Relaxed structures: P63/mmc Mg(0001) on I4/mmm NbGa3(001)

5 cells of Mg(0001) on 3 of NbGa3(001), with [1-100] along [110]; the film is strained by +2.1% and −1.8% in the plane and +0.1% along its normal. The learned potential PET-MAD placed the film on the substrate, for up to three pairs of terminations. DFT then relaxed up to 6 Å on each side of the interface, with the rest of the substrate held and the rest of the film rigid, and the same atoms of each slab alone.

The interface (Ga27Mg25Nb9), relaxed in r2SCAN+rVV10:
61
Lattice="3.7789 3.7789 0 -7.5579 3.7789 0 0 0 38.4" pbc="T T F"
Ga -3.778 1.897 7.316
Ga 0.001 1.897 7.316
Ga -5.673 3.784 7.303
Ga -1.894 3.784 7.303
Ga 1.885 3.784 7.303
Ga -3.778 5.676 7.316
Ga -1.884 1.889 9.476
Ga -5.662 5.668 9.476
Ga -1.884 5.668 9.476
Nb -7.555 3.777 9.637
Nb -3.776 3.777 9.637
Nb 0.003 3.777 9.637
Ga -3.776 1.89 11.736
Ga 0.003 1.89 11.736
Ga -5.667 3.781 11.737
Ga -1.888 3.781 11.737
Ga 1.891 3.781 11.737
Ga -3.776 5.668 11.736
Nb -1.888 1.888 13.922
Nb -5.667 5.666 13.923
Nb -1.887 5.668 13.921
Ga -3.776 3.778 13.966
Ga 0.001 3.777 13.967
Ga -3.778 7.556 13.966
Ga -3.773 1.894 16.136
Ga 0.004 1.893 16.145
Ga -5.679 3.77 16.142
Ga -1.882 3.781 16.148
Ga 1.897 3.779 16.138
Ga -3.785 5.654 16.141
Nb -3.8 3.767 18.228
Nb 0.031 3.805 18.218
Nb -3.787 7.534 18.224
Ga -1.874 1.902 18.563
Ga 1.88 1.886 18.552
Ga -1.889 5.653 18.561
Mg 2.042 3.708 20.749
Mg -3.891 2.093 20.76
Mg -6.195 4.226 20.829
Mg -3.379 5.195 20.818
Mg -0.926 2.96 20.889
Mg -2.226 1.623 23.39
Mg 0.834 2.361 23.387
Mg -4.491 3.87 23.418
Mg -1.501 4.693 23.386
Mg -3.771 6.928 23.418
Mg -3.947 2.164 25.989
Mg -0.924 2.92 25.989
Mg 2.099 3.675 25.989
Mg -6.214 4.431 25.989
Mg -3.191 5.187 25.989
Mg -2.221 1.62 28.583
Mg 0.802 2.375 28.583
Mg -4.488 3.887 28.583
Mg -1.465 4.643 28.583
Mg -3.732 6.91 28.583
Mg -3.948 2.163 31.198
Mg -0.925 2.919 31.198
Mg 2.099 3.674 31.198
Mg -6.215 4.43 31.198
Mg -3.192 5.186 31.198

The strained slab of P63/mmc Mg(0001) alone (Mg25), relaxed in r2SCAN+rVV10:
25
Lattice="3.7789 3.7789 0 -7.5579 3.7789 0 0 0 24" pbc="T T F"
Mg -3.955 2.153 6.744
Mg -0.932 2.908 6.744
Mg 2.091 3.664 6.745
Mg -6.223 4.42 6.744
Mg -3.2 5.176 6.744
Mg -2.234 1.617 9.408
Mg 0.789 2.373 9.407
Mg -4.502 3.885 9.407
Mg -1.478 4.64 9.407
Mg -3.746 6.908 9.408
Mg -3.951 2.16 11.999
Mg -0.927 2.916 11.999
Mg 2.096 3.672 11.999
Mg -6.218 4.428 11.999
Mg -3.195 5.184 11.999
Mg -2.225 1.616 14.593
Mg 0.798 2.372 14.593
Mg -4.492 3.884 14.593
Mg -1.469 4.639 14.593
Mg -3.736 6.907 14.593
Mg -3.952 2.159 17.208
Mg -0.928 2.915 17.208
Mg 2.095 3.671 17.208
Mg -6.219 4.427 17.208
Mg -3.196 5.183 17.208

The interface (Ga27Mg25Nb9), relaxed in r2SCAN+rVV10:
61
Lattice="3.7789 3.7789 0 -7.5579 3.7789 0 0 0 38.4" pbc="T T F"
Ga -3.769 3.772 7.282
Ga 0.009 3.772 7.282
Ga -3.77 7.551 7.282
Nb -1.885 1.888 7.757
Nb -5.664 5.667 7.757
Nb -1.885 5.667 7.757
Ga -3.775 1.89 9.792
Ga 0.004 1.89 9.792
Ga -5.664 3.778 9.792
Ga -1.885 3.778 9.792
Ga 1.894 3.778 9.792
Ga -3.775 5.669 9.792
Ga -1.886 1.888 11.907
Ga -5.665 5.667 11.907
Ga -1.886 5.667 11.907
Nb -7.556 3.778 12.046
Nb -3.777 3.778 12.046
Nb 0.002 3.778 12.046
Ga -3.777 1.889 14.17
Ga 0.004 1.887 14.176
Ga -5.669 3.778 14.172
Ga -1.887 3.779 14.166
Ga 1.894 3.779 14.171
Ga -3.779 5.67 14.175
Ga -3.776 3.781 16.333
Ga 0.002 3.779 16.336
Nb -1.885 1.887 16.385
Nb 1.89 1.89 16.425
Ga -7.556 3.779 16.366
Nb -1.888 5.672 16.381
Ga -3.778 1.891 18.498
Ga -1.888 3.781 18.49
Ga -0.013 1.906 18.552
Ga -5.654 3.768 18.559
Ga 1.883 3.793 18.564
Ga -3.76 5.657 18.554
Mg 1.885 1.896 20.789
Mg -3.462 3.472 20.796
Mg -0.32 4.115 20.8
Mg -1.136 1.163 20.986
Mg -2.635 6.438 20.986
Mg -1.693 2.896 23.438
Mg 1.331 3.621 23.444
Mg -3.96 5.138 23.44
Mg -0.902 5.887 23.435
Mg 0.587 0.613 23.463
Mg -1.126 1.146 26.009
Mg 1.897 1.902 26.009
Mg -3.394 3.414 26.009
Mg -0.371 4.169 26.009
Mg -2.638 6.437 26.009
Mg 0.6 0.602 28.603
Mg -1.668 2.869 28.603
Mg 1.355 3.625 28.603
Mg -3.935 5.137 28.603
Mg -0.912 5.892 28.603
Mg -1.127 1.145 31.218
Mg 1.896 1.901 31.218
Mg -3.395 3.413 31.218
Mg -0.372 4.168 31.218
Mg -2.639 6.436 31.218
